Relaxed structures from a DFT study of HCOOH adsorbed on 4H-SiC(0001), with one OH on each top Si atom

They can include metastable forms and reference structures, such as a clean host or a free molecule. Learned potentials proposed many of the starting structures, and made any amorphous part.

A slab (C49H26O14Si48), relaxed in r2SCAN+rVV10 with the first 36 atoms held:
137
Lattice="10.6518 0 0 -5.3259 9.2248 0 0 0 28" pbc="T T F"
H 0 0 5
H 5.326 0 5
H 2.663 1.538 5
H 7.989 1.538 5
H 0 3.075 5
H 5.326 3.075 5
H -2.663 4.613 5
H 2.663 4.613 5
H 0 6.15 5
H 5.326 6.15 5
H -2.663 7.688 5
H 2.663 7.688 5
C 0 0 6.098
C 5.326 0 6.098
C 2.663 1.537 6.098
C 7.989 1.537 6.098
C 0 3.075 6.098
C 5.326 3.075 6.098
C -2.663 4.612 6.098
C 2.663 4.612 6.098
C 0 6.15 6.098
C 5.326 6.15 6.098
C -2.663 7.687 6.098
C 2.663 7.687 6.098
Si 3.551 0 6.729
Si 8.877 0 6.729
Si 0.888 1.537 6.729
Si 6.213 1.537 6.729
Si -1.775 3.075 6.729
Si 3.551 3.075 6.729
Si 0.888 4.612 6.729
Si 6.213 4.612 6.729
Si -1.775 6.15 6.729
Si 3.551 6.15 6.729
Si -4.438 7.687 6.729
Si 0.888 7.687 6.729
C 3.552 0 8.617
C 8.876 0.002 8.617
C 0.888 1.536 8.616
C 6.214 1.536 8.617
C -1.776 3.075 8.617
C 3.552 3.076 8.617
C 0.888 4.611 8.615
C 6.213 4.611 8.617
C -1.776 6.149 8.617
C 3.551 6.152 8.617
C -4.437 7.686 8.616
C 0.888 7.686 8.617
Si 2.664 1.539 9.244
Si 7.988 1.539 9.249
Si 0 3.074 9.244
Si 5.327 3.073 9.248
Si -2.664 4.612 9.248
Si 2.663 4.614 9.244
Si 0 6.148 9.245
Si 5.327 6.149 9.246
Si -2.663 7.688 9.245
Si 2.663 7.69 9.248
Si -5.325 9.223 9.245
Si 0.001 9.223 9.247
C 2.664 1.541 11.126
C 7.988 1.541 11.134
C 0 3.071 11.125
C 5.328 3.071 11.132
C -2.664 4.614 11.133
C 2.663 4.618 11.125
C 0 6.145 11.128
C 5.327 6.148 11.128
C -2.662 7.69 11.129
C 2.662 7.694 11.133
C 0.002 9.221 11.132
C 5.327 9.22 11.126
Si 1.776 0.005 11.76
Si 7.101 0.008 11.774
Si -0.885 1.531 11.761
Si 4.438 1.532 11.763
Si 1.776 3.081 11.758
Si 7.102 3.078 11.775
Si -0.888 4.605 11.763
Si 4.438 4.609 11.76
Si -3.551 6.154 11.766
Si 1.775 6.155 11.762
Si -0.886 7.68 11.761
Si 4.438 7.683 11.765
C 1.783 0.013 13.649
C -0.878 1.522 13.644
C 1.782 3.091 13.646
C 4.442 4.602 13.646
C 7.104 0.018 13.677
C 4.442 1.523 13.654
C 7.106 3.085 13.677
C -0.883 4.595 13.654
C -3.545 6.163 13.659
C 1.78 6.165 13.653
C -0.88 7.67 13.653
C 4.442 7.674 13.657
Si 2.671 1.556 14.26
Si 8.013 1.555 14.291
Si 0.015 3.053 14.259
Si 5.33 3.064 14.264
Si -2.649 4.628 14.273
Si 2.675 4.629 14.256
Si 0.012 6.127 14.26
Si 5.337 6.133 14.266
Si -2.651 7.704 14.257
Si 2.675 7.701 14.269
Si -5.311 9.21 14.261
Si 0.003 9.21 14.258
O 2.76 1.632 15.907
O 8.248 1.575 15.908
O 0.127 2.981 15.906
O 5.37 3.019 15.91
O -2.517 4.697 15.917
O 2.782 4.689 15.906
O 0.108 6.061 15.911
O 5.44 6.06 15.912
O 2.784 7.741 15.919
O -2.523 7.784 15.907
O -5.175 9.136 15.906
O 0.012 9.101 15.93
H -0.766 8.584 16.224
H 1.946 1.97 16.313
H -0.669 2.592 16.307
H 4.499 2.843 16.3
H 1.972 5.017 16.326
H -0.681 5.666 16.316
H 4.627 5.735 16.328
H -3.311 8.157 16.334
H 4.66 8.86 16.347
H 7.32 4.965 16.367
H 1.969 8.022 16.358
H 7.606 1.821 16.607
H 5.257 0.946 17.325
O 5.019 1.272 18.231
O 7.111 2.114 18.26
C 6.029 1.923 18.769
H 5.77 2.288 19.771

A slab (C49H26O14Si48), relaxed in r2SCAN+rVV10 with the first 36 atoms held:
137
Lattice="10.6518 0 0 -5.3259 9.2248 0 0 0 28" pbc="T T F"
H 0 0 5
H 5.326 0 5
H 2.663 1.538 5
H 7.989 1.538 5
H 0 3.075 5
H 5.326 3.075 5
H -2.663 4.613 5
H 2.663 4.613 5
H 0 6.15 5
H 5.326 6.15 5
H -2.663 7.688 5
H 2.663 7.688 5
C 0 0 6.098
C 5.326 0 6.098
C 2.663 1.537 6.098
C 7.989 1.537 6.098
C 0 3.075 6.098
C 5.326 3.075 6.098
C -2.663 4.612 6.098
C 2.663 4.612 6.098
C 0 6.15 6.098
C 5.326 6.15 6.098
C -2.663 7.687 6.098
C 2.663 7.687 6.098
Si 3.551 0 6.729
Si 8.877 0 6.729
Si 0.888 1.537 6.729
Si 6.213 1.537 6.729
Si -1.775 3.075 6.729
Si 3.551 3.075 6.729
Si 0.888 4.612 6.729
Si 6.213 4.612 6.729
Si -1.775 6.15 6.729
Si 3.551 6.15 6.729
Si -4.438 7.687 6.729
Si 0.888 7.687 6.729
C 3.551 0.001 8.617
C 8.877 0.001 8.617
C 0.888 1.536 8.617
C 6.213 1.536 8.617
C -1.775 3.076 8.616
C 3.55 3.076 8.617
C 0.887 4.612 8.617
C 6.213 4.611 8.616
C -1.775 6.151 8.617
C 3.551 6.15 8.616
C -4.438 7.686 8.617
C 0.888 7.686 8.617
Si 2.663 1.539 9.247
Si 7.989 1.539 9.245
Si 0 3.073 9.245
Si 5.326 3.073 9.246
Si -2.663 4.613 9.245
Si 2.663 4.615 9.246
Si 0 6.149 9.247
Si 5.326 6.148 9.245
Si -2.662 7.689 9.247
Si 2.663 7.688 9.245
Si -5.325 9.223 9.245
Si 0 9.223 9.246
C 2.663 1.542 11.13
C 7.989 1.542 11.126
C 0.001 3.071 11.127
C 5.325 3.07 11.129
C -2.663 4.616 11.127
C 2.662 4.618 11.13
C -0.001 6.148 11.132
C 5.326 6.145 11.128
C -2.662 7.692 11.131
C 2.664 7.69 11.128
C 0 9.22 11.129
C 5.326 9.22 11.128
Si 1.775 0.006 11.765
Si 7.103 0.005 11.76
Si 4.439 1.531 11.766
Si 9.764 1.531 11.76
Si 1.775 3.082 11.763
Si 7.1 3.08 11.762
Si -0.888 4.606 11.76
Si 4.438 4.606 11.763
Si -3.55 6.155 11.762
Si 1.774 6.157 11.767
Si -0.888 7.684 11.771
Si 4.439 7.68 11.763
C 7.109 0.015 13.645
C -0.883 4.597 13.65
C 1.78 0.017 13.656
C 4.444 1.523 13.658
C 9.77 1.522 13.651
C 1.779 3.093 13.656
C 7.104 3.09 13.655
C 4.442 4.598 13.654
C -3.545 6.164 13.651
C 1.776 6.168 13.665
C -0.883 7.679 13.668
C 4.445 7.67 13.654
Si 2.675 1.556 14.261
Si 8.001 1.554 14.259
Si 0.01 3.055 14.259
Si 5.336 3.058 14.267
Si -2.654 4.63 14.257
Si 2.674 4.632 14.265
Si 0.002 6.135 14.261
Si 5.339 6.131 14.264
Si -2.657 7.705 14.275
Si 2.676 7.711 14.263
Si -5.315 9.207 14.262
Si 0.018 9.216 14.277
O 2.805 1.627 15.903
O 8.118 1.633 15.908
O 0.095 2.995 15.91
O 5.438 2.995 15.916
O -2.534 4.696 15.907
O 2.791 4.705 15.914
O 0.029 6.028 15.926
O 5.437 6.058 15.912
O -2.601 7.743 15.918
O 2.764 7.799 15.913
O -5.216 9.141 15.911
O 0.228 9.169 15.904
H -0.7 5.457 16.234
H 7.313 1.977 16.325
H -0.698 2.602 16.31
H 4.626 2.678 16.34
H 1.997 5.051 16.347
H 7.35 5.107 16.331
H 4.646 5.67 16.319
H -3.378 8.161 16.318
H 2.009 8.284 16.288
H 4.64 8.766 16.321
H 2.006 1.925 16.362
H 4.832 0.061 16.562
H -0.409 7.168 17.373
O 4.146 0.097 18.167
O -0.619 7.138 18.335
C -1.076 8.289 18.788
H -1.359 8.198 19.846

A slab (C49H26O14Si48), relaxed in r2SCAN+rVV10 with the first 36 atoms held:
137
Lattice="10.6518 0 0 -5.3259 9.2248 0 0 0 28" pbc="T T F"
H 0 0 5
H 5.326 0 5
H 2.663 1.538 5
H 7.989 1.538 5
H 0 3.075 5
H 5.326 3.075 5
H -2.663 4.613 5
H 2.663 4.613 5
H 0 6.15 5
H 5.326 6.15 5
H -2.663 7.688 5
H 2.663 7.688 5
C 0 0 6.098
C 5.326 0 6.098
C 2.663 1.537 6.098
C 7.989 1.537 6.098
C 0 3.075 6.098
C 5.326 3.075 6.098
C -2.663 4.612 6.098
C 2.663 4.612 6.098
C 0 6.15 6.098
C 5.326 6.15 6.098
C -2.663 7.687 6.098
C 2.663 7.687 6.098
Si 3.551 0 6.729
Si 8.877 0 6.729
Si 0.888 1.537 6.729
Si 6.213 1.537 6.729
Si -1.775 3.075 6.729
Si 3.551 3.075 6.729
Si 0.888 4.612 6.729
Si 6.213 4.612 6.729
Si -1.775 6.15 6.729
Si 3.551 6.15 6.729
Si -4.438 7.687 6.729
Si 0.888 7.687 6.729
C 3.551 0.001 8.617
C 8.877 0.001 8.616
C 0.887 1.538 8.618
C 6.214 1.536 8.616
C -1.775 3.076 8.618
C 3.551 3.076 8.616
C 0.888 4.611 8.617
C 6.215 4.611 8.617
C -1.775 6.151 8.617
C 3.551 6.151 8.617
C -4.438 7.686 8.617
C 0.887 7.685 8.617
Si 2.663 1.54 9.246
Si 7.989 1.538 9.245
Si 0 3.075 9.248
Si 5.326 3.073 9.245
Si -2.661 4.614 9.248
Si 2.663 4.613 9.245
Si 0 6.147 9.248
Si 5.327 6.148 9.245
Si -2.662 7.689 9.247
Si 2.663 7.689 9.245
Si -5.325 9.223 9.245
Si 0 9.223 9.246
C 2.662 1.542 11.13
C 7.989 1.54 11.128
C -0.001 3.073 11.134
C 5.327 3.07 11.127
C -2.661 4.617 11.133
C 2.664 4.615 11.127
C 0 6.145 11.132
C 5.327 6.145 11.128
C -2.662 7.692 11.13
C 2.663 7.692 11.127
C 0 9.22 11.129
C 5.327 9.221 11.128
Si 1.776 0.006 11.764
Si 7.101 0.006 11.764
Si 4.438 1.532 11.762
Si 9.765 1.531 11.763
Si 1.775 3.082 11.765
Si 7.102 3.079 11.762
Si -0.887 4.609 11.777
Si 4.439 4.606 11.761
Si -3.55 6.156 11.765
Si 1.777 6.155 11.761
Si -0.886 7.681 11.766
Si 4.439 7.681 11.76
C 7.106 3.088 13.649
C 1.784 6.165 13.646
C 1.78 0.018 13.656
C 7.106 0.015 13.658
C 4.443 1.523 13.653
C 9.77 1.521 13.652
C 1.78 3.093 13.66
C -0.882 4.603 13.681
C 4.445 4.596 13.652
C -3.546 6.167 13.656
C -0.882 7.673 13.658
C 4.444 7.672 13.65
Si 2.676 1.558 14.263
Si 8.001 1.556 14.26
Si 0.011 3.055 14.27
Si 5.339 3.056 14.261
Si -2.66 4.628 14.275
Si 2.677 4.635 14.261
Si 0.02 6.144 14.281
Si 5.337 6.132 14.259
Si -2.65 7.707 14.262
Si 2.676 7.704 14.259
Si -5.314 9.205 14.261
Si 0.011 9.21 14.267
O 2.783 1.634 15.913
O 8.116 1.634 15.91
O 0.086 2.932 15.924
O 5.431 2.984 15.911
O -2.645 4.67 15.92
O 2.765 4.723 15.911
O 0.24 6.124 15.907
O 5.428 6.058 15.911
O -2.526 7.778 15.907
O 2.799 7.786 15.908
O -5.226 9.127 15.912
O 0.106 9.154 15.916
H 1.983 1.997 16.323
H 7.338 2.037 16.326
H -0.683 2.442 16.264
H 4.638 2.593 16.312
H 7.201 5.074 16.282
H 1.991 5.174 16.288
H 4.626 5.683 16.309
H -3.326 8.096 16.35
H 1.989 8.112 16.329
H 4.628 8.737 16.305
H -0.711 8.841 16.334
H -0.479 6.233 16.559
H -0.66 4.193 17.769
O -1.226 6.1 18.225
C -1.24 4.902 18.369
O -1.971 4.271 19.29
H -2.472 4.949 19.77
